Relaxed surfaces of Fe4CoSiB2 (I4/mcm)

Miller indices refer to the conventional cell with roughly a = 5.5 Å, c = 10.3 Å. A slab's termination, or an adsorbate's site, needn't be the most stable one. Unless it was free, the lattice is the bulk crystal's, which may come from another functional.

A (102) slab (16 B, 8 Co, 32 Fe and 8 Si atoms, net moment 88.7 μB), relaxed in r2SCAN:
64
Lattice="5.5224 0 0 0 15.0158 0 0 0 20.6561" pbc="T T F"
B 3.502 0.385 7.165
Si 2.671 3.771 7.178
B 2.021 7.893 7.165
Si 2.851 11.278 7.178
Fe 4.414 2.237 7.324
Fe 1.779 5.851 7.334
Fe 1.109 9.745 7.324
Fe 3.743 13.359 7.334
Co 0.011 0.011 7.643
Co 5.511 7.519 7.643
B 3.439 7.061 7.709
B 2.083 14.569 7.709
Fe 4.454 5.249 7.799
Fe 1.068 12.757 7.799
Fe 2.009 1.647 7.967
Fe 3.513 9.155 7.967
Fe 0.954 3.873 8.852
Fe 4.569 11.38 8.852
B 0.582 5.94 9.001
B 4.941 13.448 9.001
Fe 3.681 0.252 9.281
Si 0.046 1.745 9.271
Fe 1.841 7.76 9.281
Si 5.477 9.253 9.271
Fe 3.645 3.182 9.474
Co 2.758 5.514 9.537
Fe 1.878 10.69 9.474
Co 2.764 13.022 9.537
Fe 4.596 7.133 9.845
Fe 0.926 14.641 9.845
B 4.842 4.978 9.883
B 0.681 12.486 9.883
Fe 1.835 1.789 10.811
B 2.081 3.945 10.773
Fe 3.687 9.297 10.811
B 3.442 11.452 10.773
Co 5.519 3.409 11.119
Co 0.003 10.917 11.119
Fe 0.883 5.741 11.182
Fe 4.639 13.249 11.182
Fe 4.602 1.163 11.375
Si 2.807 7.178 11.385
Fe 0.92 8.671 11.375
Si 2.715 14.686 11.385
B 3.343 2.983 11.655
B 2.179 10.491 11.655
Fe 3.715 5.05 11.804
Fe 1.807 12.558 11.804
Fe 4.77 7.276 12.689
Fe 0.752 14.784 12.689
B 0.678 1.862 12.947
Fe 1.693 3.674 12.857
B 4.845 9.37 12.947
Fe 3.829 11.182 12.857
Co 2.75 1.404 13.013
Co 2.772 8.912 13.013
Fe 4.54 3.071 13.322
Fe 1.653 6.686 13.332
Fe 0.982 10.579 13.322
Fe 3.87 14.193 13.332
B 4.782 1.03 13.491
Si 5.432 5.152 13.478
B 0.741 8.537 13.491
Si 0.09 12.66 13.478

A (102) slab with O added as an adsorbate (16 B, 8 Co, 32 Fe, 1 O and 8 Si atoms, net moment 88.7 μB), relaxed in r2SCAN with the first 32 atoms held:
65
Lattice="5.5224 0 0 0 15.0158 0 0 0 20.6561" pbc="T T F"
B 3.502 0.385 5.915
Si 2.671 3.771 5.928
B 2.021 7.893 5.915
Si 2.851 11.278 5.928
Fe 4.414 2.237 6.074
Fe 1.779 5.851 6.084
Fe 1.109 9.745 6.074
Fe 3.743 13.359 6.084
Co 0.011 0.011 6.393
Co 5.511 7.519 6.393
Fe 4.454 5.249 6.549
B 3.439 7.061 6.459
Fe 1.068 12.757 6.549
B 2.083 14.569 6.459
Fe 2.009 1.647 6.717
Fe 3.513 9.155 6.717
Fe 0.954 3.873 7.602
Fe 4.569 11.38 7.602
B 0.582 5.94 7.751
B 4.941 13.448 7.751
Fe 3.681 0.252 8.031
Si 0.046 1.745 8.021
Fe 1.841 7.76 8.031
Si 5.477 9.253 8.021
Fe 3.645 3.182 8.224
Fe 1.878 10.69 8.224
Co 2.758 5.514 8.287
Co 2.764 13.022 8.287
B 4.842 4.978 8.633
Fe 4.596 7.133 8.595
B 0.681 12.486 8.633
Fe 0.926 14.641 8.595
Fe 1.848 1.799 9.539
B 2.084 3.944 9.511
B 3.444 11.451 9.523
Fe 3.693 9.296 9.566
Co 5.508 3.388 9.87
Fe 0.882 5.743 9.932
Co 0.011 10.919 9.873
Fe 4.631 13.24 9.922
Si 2.806 7.175 10.13
Fe 0.928 8.676 10.123
Si 2.703 14.702 10.129
Fe 4.58 1.146 10.157
B 3.363 2.978 10.395
B 2.186 10.495 10.409
Fe 3.723 5.063 10.559
Fe 1.817 12.566 10.56
Fe 4.774 7.273 11.429
Fe 0.709 14.78 11.401
B 0.666 1.918 11.473
Fe 1.719 3.731 11.568
Fe 3.84 11.181 11.609
B 4.853 9.367 11.7
Co 2.644 1.406 11.8
Co 2.78 8.909 11.767
Fe 3.79 14.065 12.037
Fe 4.548 3.087 12.102
Fe 1.669 6.694 12.088
Fe 0.992 10.578 12.08
Si 5.451 5.158 12.232
B 0.744 8.535 12.241
Si 0.099 12.655 12.236
B 4.93 0.98 12.372
O 4.075 1.52 13.268
